Relaxed crystal structures

BaAg2Se2 (P-3m1), relaxed in HSEsol:
{"group": "P-3m1", "cell": {"a": 4.485, "c": 7.379}, "sites": [["Ba", "1a", 0, 0, 0], ["Ag", "2d", "1/3", "2/3", 0.6251], ["Se", "2d", "1/3", "2/3", 0.2568]]}

YAgSe2 (R-3m), relaxed in HSEsol:
{"group": "R-3m", "cell": {"a": 4.109, "c": 19.093}, "sites": [["Ag", "3a", 0, 0, 0], ["Y", "3b", 0, 0, 0.5], ["Se", "6c", 0, 0, 0.249]]}

YAgSe2 (I41/amd), relaxed in HSEsol:
{"group": "I4_1/amd", "origin": 1, "cell": {"a": 5.636, "c": 11.876}, "sites": [["Y", "4a", 0, 0, 0], ["Ag", "4b", 0, 0, 0.5], ["Se", "8e", 0, 0, 0.2386]]}

BaAgSe2 (C2/m), relaxed in HSEsol:
{"group": "C2/m", "cell": {"a": 7.486, "b": 5.623, "c": 10.577, "beta": 85.27}, "sites": [["Ba", "4i", 0.7106, 0, 0.2114], ["Ag", "4h", 0, 0.2467, 0.5], ["Se", "4i", 0.272, 0, 0.3606], ["Se", "4g", 0, 0.2102, 0]]}

YAgSe2 (I41md), relaxed in HSEsol:
{"group": "I4_1md", "cell": {"a": 5.602, "c": 12.201}, "sites": [["Y", "4a", 0, 0, 0], ["Ag", "4a", 0, 0, 0.5386], ["Se", "4a", 0, 0, 0.2314], ["Se", "4a", 0, 0, 0.7656]]}

Y3AgSe5 (Cm), relaxed in HSEsol:
{"group": "Im", "cell": {"a": 9.331, "b": 5.631, "c": 8.955, "beta": 90.13}, "sites": [["Ag", "2a", 0.215, 0, 0.405], ["Y", "2a", 0.3841, 0, 0.7523], ["Y", "2a", 0.5798, 0, 0.1685], ["Y", "2a", 0.7746, 0, 0.5765], ["Se", "2a", 0.497, 0, 0.4693], ["Se", "2a", 0.6666, 0, 0.8639], ["Se", "2a", 0.8643, 0, 0.2714], ["Se", "2a", 0.0785, 0, 0.6724], ["Se", "2a", 0.297, 0, 0.0621]]}

BaAg2Se2 (I4/mmm), relaxed in HSEsol:
{"group": "I4/mmm", "cell": {"a": 4.156, "c": 13.924}, "sites": [["Ba", "2a", 0, 0, 0], ["Ag", "4d", 0, 0.5, 0.25], ["Se", "4e", 0, 0, 0.3777]]}

Ag2Se (P212121), relaxed in HSEsol:
{"group": "P2_12_12_1", "cell": {"a": 4.364, "b": 6.954, "c": 7.663}, "sites": [["Ag", "4a", 0.8327, 0.1163, 0.4482], ["Ag", "4a", 0.4704, 0.7693, 0.3715], ["Se", "4a", 0.1195, 0.9948, 0.1579]]}

YAgSe2 (P-3m1), relaxed in HSEsol:
{"group": "P-3m1", "cell": {"a": 4.031, "c": 6.616}, "sites": [["Y", "1a", 0, 0, 0], ["Ag", "1b", 0, 0, 0.5], ["Se", "2d", "1/3", "2/3", 0.2475]]}
